Relaxed structures: amorphous SiO2/HfO2 with an oxide layer of 50% Ac and 50% Tm

Each slab has the added oxide between SiO2 below and HfO2 above. Learned potentials melted, quenched and relaxed it. DFT then relaxed only its middle, for up to 12 steps.

A slab (Ac4Hf24O108Si24Tm4), relaxed in r2SCAN:
164
Lattice="10.5 0 0 0 10.5 0 0 0 30" pbc="T T F"
O 4.816 9.271 5.466
O 5.303 1.534 5.592
O 2.946 6.941 5.689
O 7.318 10.379 5.677
O 1.127 8.597 5.78
O 5.71 4.229 5.893
Si 5.718 0.02 6.04
O 1.994 0.681 6.109
O 5.503 6.865 6.174
Si 4.252 7.87 6.182
O 0.053 6.23 6.256
O 3.381 3.003 6.44
O 7.854 5.862 6.392
Si 1.434 7.113 6.375
O 9.991 10.393 6.383
O 0.699 2.908 6.55
Si 5.011 2.874 6.474
Si 1.025 9.971 6.608
Si 8.499 0.38 6.689
O 8.59 2.023 6.667
Si 6.28 5.552 6.68
Si 2.096 2.129 6.865
Si 9.253 5.872 7.224
Si 9.8 2.844 7.397
O 3.852 8.416 7.649
O 5.594 0.103 7.663
O 9.397 4.352 7.763
O 5.571 2.79 8.019
O 1.685 7.072 7.994
O 1.512 9.627 8.139
O 8.112 10.235 8.132
O 6.005 5.307 8.281
O 2.183 1.842 8.47
O 9.069 6.907 8.488
Si 2.499 8.381 8.53
O 10.091 1.973 8.733
Si 6.66 10.375 8.845
Si 5.738 3.947 9.158
O 6.192 8.976 9.52
Si 1.055 2.08 9.591
O 4.216 4.322 9.748
O 6.757 1.024 9.994
O 3.171 8.316 9.979
Si 8.721 6.443 10.058
O 1.581 3.494 10.239
O 6.62 3.637 10.431
O 7.11 6.612 10.373
O 9.135 4.947 10.482
Si 2.86 4.485 10.673
O 2.263 6.015 10.731
O 1.153 0.933 10.762
Si 6.298 8.002 10.794
Si 7.019 2.154 11.115
O 9.325 7.478 11.13
O 1.09 8.597 11.072
Si 2.413 7.58 11.235
O 9.509 10.086 11.38
O 8.543 2.493 11.512
Si 0.633 10.08 11.497
O 5.076 7.346 11.567
Si 9.042 4.047 11.891
O 7.208 8.885 11.855
Si 8.802 8.751 11.973
O 3.365 4.058 12.142
Tm 5.895 5.372 12.3
O 6.005 2.021 12.35
O 10.475 3.908 12.542
O 2.876 7.718 12.743
O 7.887 4.692 12.845
O 0.998 10.125 13.115
Tm 1.765 3.294 13.403
O 9.292 8.641 13.528
O 6.372 6.879 13.704
Tm 4.524 7.951 13.983
Hf 5.354 2.466 14.181
O 5.331 4.442 14.193
Si 0.215 9.113 14.175
O 3.41 2.087 14.437
O 2.048 5.164 14.4
O 1.023 7.773 14.624
Si 1.06 6.259 15.141
O 6.677 1.514 15.188
O 10.075 5.546 15.245
O 0.431 2.515 15.255
O 4.153 9.565 15.324
Ac 7.376 5.788 15.398
O 0.059 10.018 15.472
O 4.751 6.834 15.926
Ac 2.401 0.59 16.051
Ac 8.744 1.105 16.056
Tm 3.691 5.021 16.054
Hf 0.346 4.061 16.452
O 1.621 5.967 16.639
O 7.808 8.03 16.578
O 5.25 3.627 16.713
O 2.226 3.318 16.977
O 8.974 3.444 17.005
Ac 5.416 8.844 17.34
Hf 8.873 8.637 18.107
O 3.682 10.45 18.077
O 7.498 10.431 18.071
O 10.299 10.15 18.162
O 3.716 5.058 18.439
O 7.144 5.116 18.463
Hf 5.469 3.812 18.619
O 9.94 7.063 18.605
O 0.29 4.338 18.66
Hf 2.293 3.515 18.936
Hf 8.715 3.683 18.982
O 6.94 2.547 19.18
O 1.672 1.707 19.331
O 4.071 2.559 19.445
O 5.171 7.342 19.477
O 7.593 8.078 19.487
O 9.287 1.96 19.761
Hf 0.199 0.439 19.919
Hf 3.567 0.616 19.888
Hf 7.349 0.675 19.907
O 1.947 7.255 19.872
Hf 0.373 6.072 19.956
Hf 3.63 6.31 20.077
Hf 6.957 6.37 20.057
O 5.48 10.432 20.384
O 2.03 4.765 20.541
O 5.406 4.955 20.529
O 8.892 5.105 20.48
O 8.939 10.028 20.548
O 1.958 10.044 20.563
O 0.197 0.857 22.158
O 3.697 0.862 22.152
O 7.192 0.858 22.154
O 0.194 6.108 22.163
O 3.699 6.112 22.16
O 7.194 6.108 22.163
O 0.194 8.832 22.349
O 0.197 3.581 22.354
O 3.691 3.585 22.355
O 7.193 3.584 22.354
O 3.693 8.836 22.358
O 7.195 8.831 22.353
Hf 1.944 4.696 22.647
Hf 5.443 4.698 22.648
Hf 8.946 4.698 22.645
Hf 1.943 9.948 22.639
Hf 5.446 9.946 22.64
Hf 8.944 9.947 22.639
Hf 0.195 2.111 23.741
Hf 3.694 2.109 23.74
Hf 7.192 2.111 23.738
Hf 0.195 7.364 23.742
Hf 3.694 7.362 23.744
Hf 7.195 7.36 23.744
O 1.952 0.816 24.112
O 5.446 0.816 24.112
O 8.937 0.819 24.11
O 1.95 6.068 24.116
O 5.444 6.065 24.122
O 8.946 6.068 24.118
O 1.942 3.256 24.173
O 5.44 3.256 24.168
O 8.946 3.258 24.165
O 1.94 8.509 24.167
O 5.446 8.505 24.166
O 8.945 8.509 24.166

A slab (Ac4Hf24O108Si24Tm4), relaxed in r2SCAN:
164
Lattice="10.5 0 0 0 10.5 0 0 0 29" pbc="T T F"
O 3.835 1.949 5.004
O 5.42 7.312 5.003
O 4.566 9.791 5.087
O 7.179 9.641 5.165
O 4.214 4.76 5.251
O 2.009 0.063 5.438
O 2.869 7.014 5.542
O 0.617 8.298 5.495
O 9.753 10.49 5.496
Si 3.579 0.453 5.647
O 0.619 5.64 5.63
Si 5.799 8.831 5.569
Si 4.319 6.324 5.747
O 7.817 1.751 5.854
Si 3.627 3.347 5.85
Si 8.202 0.136 5.976
O 2.006 3.444 6.028
Si 0.658 9.84 5.992
O 9.778 3.491 6.138
Si 1.352 7.005 6.091
Si 0.667 4.243 6.46
Si 8.435 2.931 6.838
O 3.978 0.544 7.225
O 4.425 3.103 7.246
O 5.976 8.555 7.162
O 4.625 6.351 7.349
O 7.401 4.099 7.361
O 0.725 9.852 7.601
O 8.092 10.269 7.571
O 1.272 7.04 7.724
Si 4.677 1.736 8.084
O 0.771 4.534 8.059
O 8.822 2.155 8.205
Si 5.634 7.336 8.175
O 6.238 1.427 8.408
Si 7.788 0.97 8.619
O 6.863 6.361 8.625
Si 6.883 4.773 8.768
Si 1.339 5.841 8.846
Si 0.924 0.08 9.047
O 1.448 1.663 9.134
O 5.348 4.575 9.336
O 2.814 5.577 9.525
O 4.048 1.727 9.581
O 4.798 7.342 9.583
O 7.986 4.348 9.846
O 0.228 6.155 9.938
O 2.272 10.087 9.893
O 10.158 0.063 10.045
Si 4.372 5.768 9.982
O 7.712 0.451 10.151
Si 2.659 1.183 10.162
Si 9.056 0.749 11.046
O 9.003 2.362 11.194
Si 8.37 3.841 11.323
Si 10.371 6.083 11.508
O 4.693 5.613 11.577
O 9.203 7.187 11.708
O 2.592 1.498 11.761
O 9.631 4.656 11.94
O 4.585 3.116 12.221
O 6.99 4.024 12.19
O 1.198 6.219 12.354
O 8.982 0.135 12.492
Si 5.437 4.475 12.537
Si 3.44 2.252 12.964
O 7.045 8.04 13.11
Si 8.537 7.421 13.174
Ac 6.352 10.317 13.183
O 2.421 3.227 13.815
O 4.21 1.235 13.97
O 5.229 4.983 14.046
O 8.334 6.036 14.01
O 9.457 8.496 13.956
Tm 0 0.285 14.152
Ac 2.475 6.46 14.225
O 4.829 8.871 14.331
O 9.706 2.173 14.684
Tm 9.637 4.374 14.846
O 1.53 8.748 14.757
O 6.766 0.884 15.231
O 0.39 6.219 15.225
O 1.817 1.15 15.269
Ac 6.231 6.938 15.272
Si 2.017 2.752 15.381
Tm 3.273 9.753 15.411
Hf 10.227 8.038 15.777
Tm 5.23 2.092 15.954
O 9.898 10.079 15.971
O 1.004 3.809 16.066
O 3.343 3.225 16.303
O 8.105 4.046 16.263
O 8.331 7.488 16.401
O 3.57 7.572 16.383
O 4.154 0.562 16.906
Ac 8.572 1.21 16.858
O 6.35 2.596 17.822
O 10.338 8.153 17.895
Hf 2.366 4.064 18.037
O 1.473 5.928 18.007
O 6.614 6.098 17.992
O 1.377 2.192 18.116
Hf 7.743 4.286 18.136
O 7.18 9.333 18.149
Hf 2.894 7.45 18.203
O 2.15 9.434 18.163
Hf 8.305 7.636 18.405
Hf 2.912 0.821 18.469
O 3.847 5.486 18.667
O 9.091 5.67 18.742
O 9.07 2.975 18.856
O 3.729 2.774 19.015
O 9.793 0.396 19.138
O 4.534 7.945 19.273
Hf 0.419 9.314 19.547
O 4.484 0.419 19.629
Hf 5.48 6.101 19.633
Hf 5.926 9.477 19.645
Hf 0.142 2.151 19.69
Hf 5.565 2.258 19.663
Hf 0.284 6.118 19.67
O 1.231 4.159 19.953
O 6.493 4.196 20.006
O 1.722 7.599 20.102
O 9.586 7.821 20.127
O 1.639 0.611 20.189
O 6.898 0.75 20.178
O 6.895 7.619 20.158
O 0.42 2.403 21.785
O 5.666 2.419 21.784
O 0.424 5.906 21.787
O 5.669 5.909 21.784
O 0.417 9.412 21.78
O 5.667 9.407 21.777
O 2.944 2.413 21.983
O 8.194 2.413 21.979
O 2.947 5.91 21.98
O 8.199 5.907 21.973
O 2.944 9.412 21.972
O 8.191 9.408 21.983
Hf 1.829 0.661 22.266
Hf 7.082 0.661 22.265
Hf 1.831 4.161 22.271
Hf 7.078 4.161 22.269
Hf 1.832 7.662 22.264
Hf 7.08 7.656 22.265
Hf 4.415 2.413 23.37
Hf 9.665 2.408 23.367
Hf 4.417 5.911 23.369
Hf 9.665 5.907 23.367
Hf 4.415 9.411 23.36
Hf 9.668 9.408 23.365
O 0.458 0.656 23.739
O 5.708 0.662 23.732
O 0.458 4.157 23.741
O 5.709 4.164 23.744
O 0.459 7.663 23.733
O 5.709 7.661 23.736
O 3.268 0.659 23.791
O 8.518 0.662 23.793
O 3.268 4.164 23.801
O 8.517 4.161 23.795
O 3.268 7.665 23.791
O 8.518 7.654 23.793

A slab (Ac4Hf24O108Si24Tm4), relaxed in r2SCAN:
164
Lattice="10.5 0 0 0 10.5 0 0 0 29" pbc="T T F"
O 3.696 0.195 5.064
O 1.957 2.213 5.102
O 0.95 10.071 5.151
O 6.264 9.827 5.264
O 7.103 7.134 5.438
O 8.821 9.131 5.447
Si 2.177 0.62 5.524
O 6.562 4.452 5.532
O 9.173 5.46 5.528
O 1.336 4.87 5.618
O 0.394 7.495 5.779
Si 5.102 0.3 5.921
O 3.919 3.954 5.877
Si 7.304 8.705 5.892
Si 10.387 9.056 5.935
O 5.554 1.892 6.04
Si 2.313 3.588 5.968
Si 7.601 5.665 5.975
Si 0.138 5.901 6.129
Si 5.445 3.518 6.335
O 2.238 0.575 7.133
O 4.855 10.169 7.405
O 2.057 3.175 7.516
O 6.982 8.707 7.506
O 10.259 9.547 7.478
O 7.612 5.646 7.597
O 0.058 5.784 7.743
O 5.776 3.847 7.925
Si 1.889 1.726 8.2
O 2.327 6.571 8.258
O 4.657 7.613 8.31
Si 5.565 8.991 8.271
O 0.335 1.472 8.597
Si 6.919 4.729 8.729
Si 10.296 10.442 8.806
Si 1.01 5.952 9.02
Si 3.406 7.25 9.218
O 2.934 1.543 9.42
O 8.042 3.77 9.354
O 8.896 0.162 9.628
O 1.228 4.635 9.846
O 6.057 5.465 9.862
O 5.965 9.151 9.853
O 2.855 8.524 10.039
O 0.705 9.803 9.97
O 0.564 7.159 10.087
O 4.219 3.579 10.438
O 3.657 6.182 10.4
Si 1.338 8.49 10.642
Si 4.724 5.055 10.712
Si 3.579 2.126 10.782
Si 8.242 3.398 10.893
Si 8.622 0.459 11.212
O 7.737 1.868 11.235
O 4.761 1.214 11.398
Si 6.393 8.791 11.376
O 9.686 3.475 11.498
O 7.764 9.637 11.727
O 7.447 4.468 11.841
O 6.79 7.25 11.818
O 2.384 2.335 11.857
Tm 1.105 4.123 11.855
O 5.072 5.266 12.287
O 1.312 8.626 12.256
O 9.703 0.589 12.413
O 5.308 9.363 12.422
Si 6.624 5.74 12.491
Si 5.035 0.457 12.845
O 1.5 5.762 13.209
Tm 1.452 0.936 13.384
O 3.64 0.556 13.665
O 6.28 0.971 13.748
O 0.565 2.944 13.704
Ac 8.663 2.75 13.913
O 7.007 5.666 14.019
Hf 1.26 7.558 14.009
Ac 8.437 9.381 14.429
O 9.966 7.211 14.657
O 0.618 9.718 14.852
Ac 2.389 4.135 15.156
O 9.169 0.968 15.359
O 1.935 1.609 15.464
O 2.455 6.691 15.473
O 3.469 9.02 15.68
Tm 6.277 5.146 15.939
O 6.45 9.371 15.978
Ac 4.313 0.626 16.14
O 8.135 4.024 16.112
O 4.694 3.734 16.243
Hf 0.413 0.624 16.343
O 7.576 6.983 16.341
Tm 9.534 5.934 16.376
O 4.996 7.01 16.383
Si 3.43 7.617 16.39
O 0.565 4.39 16.553
Si 6.381 7.996 16.79
O 2.102 10.464 17.644
O 10.029 9.995 17.827
O 9.936 2.146 17.898
O 10.32 7.266 17.864
O 2.789 7.644 17.911
O 6.277 2.134 17.961
O 2.852 4.865 17.997
O 2.831 2.416 18.087
Hf 8.06 3.286 18.073
O 6.524 4.837 18.219
Hf 4.559 3.648 18.374
Hf 1.088 3.69 18.421
O 6.26 8.063 18.361
Hf 1.08 8.865 18.439
O 9.331 4.788 18.537
O 4.532 0.035 18.984
Hf 2.762 0.94 19.505
Hf 9.731 0.812 19.561
Hf 6.24 0.891 19.597
Hf 2.895 6.256 19.572
Hf 9.916 6.348 19.631
Hf 6.166 6.51 19.6
O 7.961 10.415 19.584
O 1.105 5.1 19.816
O 4.579 5.096 19.778
O 1.038 10.228 19.944
O 1.027 2.305 20.005
O 8.108 2.449 19.968
O 4.569 2.353 20.058
O 8.087 7.1 20.066
O 4.471 7.536 20.131
O 1.126 7.596 20.068
O 2.799 1.129 21.706
O 6.304 1.129 21.707
O 9.802 1.128 21.708
O 2.807 6.379 21.707
O 6.308 6.379 21.703
O 9.804 6.378 21.705
O 2.808 3.656 21.907
O 6.309 3.657 21.904
O 9.807 3.656 21.905
O 2.807 8.908 21.901
O 6.305 8.906 21.898
O 9.807 8.906 21.901
Hf 1.056 2.544 22.192
Hf 4.559 2.546 22.191
Hf 8.057 2.544 22.193
Hf 1.057 7.795 22.188
Hf 4.556 7.795 22.186
Hf 8.056 7.794 22.186
Hf 2.808 5.13 23.293
Hf 6.309 5.134 23.291
Hf 9.807 5.13 23.293
Hf 2.805 10.382 23.291
Hf 6.305 10.379 23.29
Hf 9.805 10.381 23.291
O 1.054 1.176 23.665
O 4.553 1.177 23.663
O 8.055 1.177 23.668
O 1.056 3.984 23.721
O 4.56 3.986 23.717
O 8.057 3.987 23.718
O 1.057 6.426 23.661
O 4.559 6.427 23.66
O 8.056 6.43 23.664
O 1.055 9.235 23.713
O 4.556 9.235 23.714
O 8.054 9.236 23.71

A slab (Ac4Hf24O108Si24Tm4), relaxed in r2SCAN:
164
Lattice="10.5 0 0 0 10.5 0 0 0 30" pbc="T T F"
O 6.327 1.685 5.54
O 8.274 3.358 5.459
O 5.627 4.313 5.774
O 10.084 5.055 5.868
O 4.597 10.316 5.9
O 1.891 0.118 5.999
Si 6.782 3.162 6.031
O 0.167 2.249 6.173
Si 9.652 3.538 6.315
O 1.067 7.062 6.321
O 9.02 7.674 6.34
O 9.786 10.264 6.3
O 7.184 9.766 6.403
Si 5.993 0.391 6.468
O 3.271 8.268 6.54
O 3.303 5.57 6.615
Si 3.222 9.884 6.621
Si 0.534 0.724 6.703
Si 10.114 6.482 6.678
Si 8.67 9.215 6.831
Si 4.653 4.762 7.04
Si 2.508 6.942 7.032
O 6.888 3.154 7.659
O 4.352 3.371 7.877
O 9.363 3.619 7.898
O 5.704 0.952 7.992
O 5.41 5.811 8.006
O 3.261 10.345 8.173
O 0.81 0.624 8.332
O 9.987 6.098 8.27
Si 5.638 2.513 8.465
O 8.748 9.251 8.452
O 2.224 7.022 8.625
Si 9.175 4.836 8.937
O 6.569 7.898 8.95
Si 2.168 0.381 9.222
O 7.698 5.417 9.201
Si 6.348 6.304 9.206
Si 7.778 8.785 9.656
O 2.785 1.684 9.966
O 5.741 2.897 9.979
Si 2.014 6.731 10.18
O 9.76 4.374 10.371
O 1.973 9.771 10.374
O 1.779 5.162 10.524
O 7.32 10.016 10.594
O 5.605 6.064 10.65
O 8.632 7.866 10.683
O 0.678 7.383 10.801
O 3.321 7.215 10.993
Si 0.578 4.401 11.333
Si 2.512 2.063 11.522
Si 5.482 2.651 11.515
O 1.179 2.926 11.559
Si 9.965 8.115 11.565
Si 7.284 0.541 11.848
O 5.755 1.104 11.818
Si 4.526 6.485 11.802
O 10.375 9.694 11.8
O 8.357 1.698 11.928
Si 1.538 9.849 11.961
O 3.901 2.794 12.052
O 6.331 3.734 12.344
O 2.141 0.79 12.443
O 0.12 4.88 12.791
O 3.826 5.413 12.817
O 5.283 7.484 12.864
O 9.724 7.532 13.041
O 2.026 8.729 12.962
Tm 8.498 3.37 13.27
O 7.232 10.316 13.369
Ac 1.63 6.678 13.936
Tm 4.97 3.89 13.994
Tm 8.567 8.732 14.338
O 6.798 2.333 14.427
Si 5.373 7.222 14.474
Si 6.691 0.753 14.707
O 9.915 2.413 14.707
O 5.598 5.642 14.922
O 8.547 4.694 15.042
O 6.703 7.928 15.04
O 5.228 0.326 15.213
O 10.34 9.697 15.248
O 4.029 7.622 15.305
O 7.881 0.265 15.741
O 4.031 2.97 15.692
O 1.618 4.725 15.935
O 9.198 7.425 15.909
Hf 9.713 0.956 16.035
Hf 10.134 4.101 16.061
O 1.67 7.598 16.402
Hf 4.219 1.159 16.733
Ac 7.312 6.108 16.744
Hf 10.485 8.45 16.892
Hf 3.195 4.161 17.094
Hf 3.485 8.119 17.216
O 10.02 2.517 17.3
O 3.238 10.002 17.548
O 9.322 5.045 17.631
O 10.389 10.347 17.704
O 2.744 2.376 17.82
O 5.641 1.502 17.864
O 5.04 4.722 17.992
O 5.355 7.857 18.076
O 9.3 8.242 18.618
O 2.346 4.659 18.897
O 2.481 7.658 18.998
Ac 9.323 3.472 19.473
O 8.391 1.122 19.59
Hf 9.794 10.323 19.626
Hf 2.357 2.521 19.847
O 7.237 6.211 19.761
O 0.909 0.966 19.859
Hf 5.582 4.708 19.942
Tm 2.417 9.779 19.946
Hf 5.722 7.787 20
O 3.578 1.008 20.075
Ac 6.011 1.105 20.154
O 0.214 6.149 20.192
Hf 2.196 6.056 20.221
Hf 9.092 7.215 20.25
O 4.401 6.287 20.397
O 7.101 3.477 20.522
O 4.112 3.502 20.618
O 7.521 8.737 20.622
O 4.303 8.996 20.649
O 0.811 3.531 20.714
O 0.349 8.842 20.659
O 2.29 4.996 22.266
O 5.791 5.001 22.267
O 9.282 5.001 22.268
O 2.289 10.245 22.261
O 5.79 10.249 22.263
O 9.281 10.25 22.262
O 2.293 2.47 22.457
O 5.794 2.472 22.462
O 9.292 2.474 22.46
O 2.292 7.719 22.459
O 5.792 7.722 22.463
O 9.291 7.722 22.461
Hf 0.543 3.585 22.749
Hf 4.043 3.586 22.748
Hf 0.543 8.834 22.744
Hf 4.044 8.835 22.746
Hf 7.542 8.839 22.748
Hf 7.542 3.59 22.751
Hf 2.293 0.998 23.844
Hf 5.793 0.999 23.848
Hf 9.291 1 23.847
Hf 2.292 6.249 23.849
Hf 5.793 6.25 23.852
Hf 9.291 6.251 23.852
O 0.541 4.955 24.22
O 4.042 4.954 24.222
O 7.54 4.957 24.23
O 0.54 10.204 24.214
O 4.042 10.204 24.217
O 7.54 10.206 24.224
O 0.544 2.145 24.273
O 4.042 2.145 24.274
O 7.543 2.147 24.275
O 0.543 7.397 24.274
O 4.042 7.397 24.276
O 7.543 7.398 24.277

A slab (Ac4Hf24O108Si24Tm4), relaxed in r2SCAN:
164
Lattice="10.5 0 0 0 10.5 0 0 0 30" pbc="T T F"
O 10.432 10.447 5.275
O 2.629 0.649 5.376
O 0.204 5.222 5.373
O 7.85 9.579 5.399
O 2.8 4.302 5.493
O 0.784 2.546 5.554
O 5.471 4.987 5.605
O 8.093 5.905 5.564
O 9.876 7.841 5.727
O 6.049 7.687 5.758
O 5.212 10.276 5.772
Si 1.084 0.961 5.857
Si 1.238 4.073 5.954
Si 9.383 9.387 5.968
O 4.524 2.376 6.088
Si 6.55 6.152 6.071
Si 9.622 6.257 6.074
Si 4.026 0.804 6.245
Si 4.257 4.004 6.188
Si 6.425 9.243 6.156
O 1.032 0.646 7.444
O 1.184 4.244 7.566
O 9.28 9.691 7.574
O 4.113 4.438 7.745
O 6.723 6.075 7.666
O 9.85 6.064 7.692
O 3.598 0.367 7.778
O 6.734 9.429 7.758
Si 8.024 10.09 8.522
Si 2.177 0.593 8.567
O 7.815 1.216 8.612
Si 0.467 5.274 8.586
O 5.628 2.714 8.892
Si 4.747 4.043 9.15
O 1.707 6.073 9.274
Si 6.639 6.284 9.267
O 1.867 9.777 9.453
O 2.058 1.854 9.563
Si 6.956 2.145 9.617
O 5.997 7.695 9.675
O 10.201 4.558 9.822
O 5.632 5.168 9.847
O 7.952 3.331 9.999
O 8.032 5.994 10.042
O 8.126 9.521 10.018
O 3.56 3.874 10.206
Si 8.745 4.625 10.561
O 3.576 7.439 10.627
Si 2.144 6.686 10.716
Si 2.845 2.57 10.78
O 6.462 1.386 10.937
Si 5.006 8.164 10.871
Si 1.271 9.372 10.893
O 4.947 9.773 10.902
O 1 7.798 10.986
O 10.31 10.054 11.16
O 3.905 1.613 11.459
Si 8.762 9.536 11.513
Si 5.204 0.671 11.705
O 1.762 3.133 11.843
O 2.135 5.705 11.993
O 2.335 9.88 12
O 8.893 4.372 12.137
O 8.327 8.104 12.175
O 5.629 7.68 12.284
O 8.339 0.199 12.541
Ac 10.056 2.046 12.641
Si 1.934 4.407 12.951
Si 7.038 7.623 13.115
O 5.477 0.625 13.267
O 7.09 6.08 13.608
Si 1.878 10.045 13.563
O 0.549 9.161 13.659
O 1.532 1.118 13.795
O 3.293 4.127 13.802
O 0.557 4.314 13.766
Tm 8.901 4.968 14.304
Tm 7.238 0.225 14.45
O 7.005 8.571 14.414
Tm 5.187 5.009 14.553
O 3.092 9.693 14.61
O 8.999 2.102 14.798
Tm 10.338 8.557 15.441
Ac 3.141 1.893 15.481
O 7.159 4.374 15.506
O 9.246 6.683 15.5
O 4.711 6.751 15.597
O 8.834 10.082 15.87
O 1.717 7.556 15.995
Hf 3.582 8.334 16.031
O 6.314 1.294 16.108
O 4.731 3.671 16.181
O 0.931 2.666 16.433
Hf 9.772 1.26 16.472
O 0.859 10.377 16.477
Ac 7.089 7.075 16.678
O 5.233 9.346 16.714
Hf 6.429 3.149 17.005
Hf 6.295 0.095 17.848
O 8.239 1.463 17.937
O 2.882 8.756 18.024
O 2.836 1.49 18.081
Ac 1.012 6.629 18.076
O 7.474 8.935 18.233
Hf 1.364 3.214 18.337
O 7.151 4.673 18.263
O 2.651 4.782 18.307
Hf 1.507 10.286 18.382
O 5.569 1.936 18.483
O 9.107 6.779 18.475
O 0.189 1.398 18.668
O 10.284 4.393 18.709
O 10.491 9.057 18.975
O 4.818 6.926 19.169
O 4.966 10.228 19.438
Hf 8.527 4.974 19.595
Hf 8.703 8.413 19.642
Hf 4.004 1.655 19.805
Hf 9.081 1.422 19.872
Hf 3.881 5.309 19.916
Hf 3.889 8.543 19.899
O 2.383 6.838 20.145
O 2.007 2.882 20.201
O 4.529 3.488 20.17
O 2.395 10.264 20.226
O 8.364 3.081 20.362
O 7.949 10.344 20.361
O 7.837 6.762 20.527
O 5.337 8.634 21.535
O 0.087 1.298 21.708
O 5.292 5.526 21.668
O 0.287 5.074 21.76
O 0.236 8.439 21.802
O 5.561 1.553 21.919
O 2.826 5.056 21.921
O 2.749 8.518 21.862
O 2.766 1.4 22.007
Hf 1.926 3.264 22.149
O 8.021 4.757 22.211
Hf 1.719 6.719 22.168
Hf 1.638 10.215 22.232
Hf 6.753 10.213 22.155
Hf 6.962 6.583 22.338
O 7.997 8.609 22.382
O 8.072 1.125 22.807
Hf 6.873 3.062 23.297
Hf 4.236 8.491 23.276
Hf 9.6 4.942 23.395
Hf 4.356 5.192 23.43
Hf 9.658 8.284 23.433
Hf 4.288 1.305 23.529
Hf 9.833 1.605 23.528
O 3.512 3.269 23.599
O 0.597 3.268 23.675
O 0.406 6.694 23.737
O 5.585 7.021 23.712
O 5.531 10.028 23.725
O 3.093 6.809 23.766
O 2.982 10.152 23.838
O 8.466 6.635 23.856
O 0.005 10.179 23.881
O 8.684 3.215 24.237
O 6.044 4.548 24.217
O 5.814 1.995 24.537

A slab (Ac4Hf24O108Si24Tm4), relaxed in r2SCAN:
164
Lattice="10.5 0 0 0 10.5 0 0 0 30" pbc="T T F"
O 8.019 7.15 5.461
O 6.321 9.27 5.566
O 5.318 6.712 5.712
O 8.17 0.663 5.916
O 4.869 4.063 5.853
Si 6.573 7.713 6.039
O 5.598 1.404 6.088
O 0.346 6.641 6.108
O 3.066 2.214 6.266
Si 6.651 0.181 6.353
O 2.818 5.676 6.359
O 0.367 1.914 6.504
Si 4.449 5.534 6.453
Si 9.285 6.987 6.499
Si 4.62 2.615 6.586
O 8.524 3.012 6.685
Si 9.27 1.555 6.781
O 1.88 10.378 6.831
Si 1.857 1.486 7.063
Si 1.638 6.504 7.11
O 9.398 8.479 7.152
O 8.886 5.684 7.381
O 2.342 7.92 7.43
O 6.735 7.722 7.658
Si 8.494 4.187 7.798
O 4.791 5.529 8.048
O 6.513 10.289 7.951
O 9.37 0.597 8.104
Si 1.972 9.331 8.064
O 4.869 2.918 8.187
Si 9.541 9.507 8.408
O 7.057 4.287 8.498
O 1.124 5.967 8.576
O 2.27 1.735 8.651
O 9.59 3.572 8.826
Si 5.484 4.293 8.843
Si 6.81 8.898 8.768
O 0.569 9.319 8.901
O 3.149 9.835 9.056
O 8.31 9.052 9.413
O 5.556 8.559 9.737
O 2.26 3.962 9.843
Si 1.474 5.339 10.019
Si 2.404 2.392 10.098
Si 4.261 9.416 10.214
Si 9.368 4.06 10.414
O 5.192 4.498 10.383
O 0.143 4.967 10.847
O 5.001 0.155 10.914
O 8.085 4.848 10.889
O 2.348 6.371 10.88
O 1.254 1.575 10.956
O 3.663 2.245 11.069
O 9.314 2.623 11.193
O 3.478 8.668 11.441
Si 4.821 1.441 11.886
Si 10.436 1.745 11.866
Tm 6.438 4.304 11.956
Si 2.442 7.495 12.011
O 6.178 2.254 12.08
O 9.961 0.319 12.403
O 1.165 8.296 12.49
O 0.573 2.458 13.228
O 4.225 0.977 13.335
Ac 1.954 10.34 13.33
O 3.155 6.86 13.356
O 8.782 3.638 13.901
O 6.253 4.279 14.244
O 5.476 7.299 14.232
Ac 8.688 10.072 14.233
Si 10.213 3.022 14.483
Si 3.87 7.553 14.635
O 8.216 7.564 14.577
Si 7.439 3.351 14.796
O 3.479 9.083 14.941
O 7.164 1.768 15.105
O 0.558 4.187 15.211
Si 6.741 7.683 15.169
O 0.293 9.664 15.213
O 9.718 1.766 15.419
O 6.542 9.237 15.726
Ac 4.755 1.016 15.766
O 3.975 3.378 15.971
O 3.684 6.646 15.999
O 2.198 1.309 16.096
Tm 5.234 5.019 16.137
O 7.803 3.938 16.305
Ac 9.49 5.832 16.519
O 6.599 6.836 16.559
Tm 2.039 3.53 16.704
Hf 1.044 10.406 16.875
Hf 8.401 1.998 17.159
O 10.266 3.232 17.513
O 6.216 2.174 17.641
O 7.772 0.03 17.795
Hf 6.766 8.724 17.788
O 10.004 0.676 17.934
O 8.63 7.824 17.877
O 1.662 8.812 17.952
O 1.494 5.828 18.058
Tm 3.133 7.228 18.083
O 4.605 5.135 18.161
O 5.226 10.177 18.354
O 1.847 0.733 18.795
O 8.803 5.396 18.803
O 2.139 3.394 18.957
O 5.286 7.601 18.988
Hf 0.447 2.249 19.111
O 8.585 2.3 19.243
Hf 5.55 1.959 19.448
Hf 8.656 0.075 19.703
Hf 8.83 7.328 19.784
Hf 1.503 5.056 19.933
Hf 5.288 5.616 19.875
O 7.323 8.915 19.882
O 10.034 8.994 19.908
Hf 1.458 9.724 19.949
O 6.322 3.76 20.009
O 3.174 8.701 20.139
Hf 8.431 4.122 20.197
Hf 4.981 9.467 20.171
O 4.022 0.931 20.41
O 10.454 3.745 20.421
O 3.348 5.987 20.41
O 6.844 0.895 20.498
O 10.45 0.862 20.573
O 7.172 6.213 20.559
O 0.016 6.412 20.551
O 1.72 4.951 22.149
O 1.715 10.202 22.144
O 5.225 10.203 22.145
O 8.719 10.204 22.144
O 5.215 4.952 22.152
O 8.724 4.955 22.151
O 1.724 2.23 22.332
O 5.218 2.231 22.337
O 8.721 2.23 22.338
O 1.721 7.476 22.342
O 5.22 7.478 22.34
O 8.718 7.479 22.34
Hf 3.47 1.113 22.623
Hf 6.969 1.113 22.626
Hf 10.471 1.111 22.624
Hf 3.469 6.359 22.634
Hf 6.968 6.362 22.631
Hf 10.469 6.36 22.634
Hf 1.722 3.695 23.73
Hf 5.219 3.695 23.733
Hf 8.723 3.695 23.731
Hf 1.72 8.946 23.729
Hf 5.221 8.947 23.728
Hf 8.72 8.95 23.729
O 3.465 4.986 24.108
O 6.97 4.989 24.102
O 10.474 4.988 24.108
O 3.467 10.236 24.091
O 6.972 10.242 24.1
O 10.469 10.24 24.099
O 3.469 2.542 24.157
O 6.969 2.549 24.154
O 10.473 2.546 24.151
O 3.472 7.796 24.16
O 6.968 7.799 24.157
O 10.468 7.798 24.157
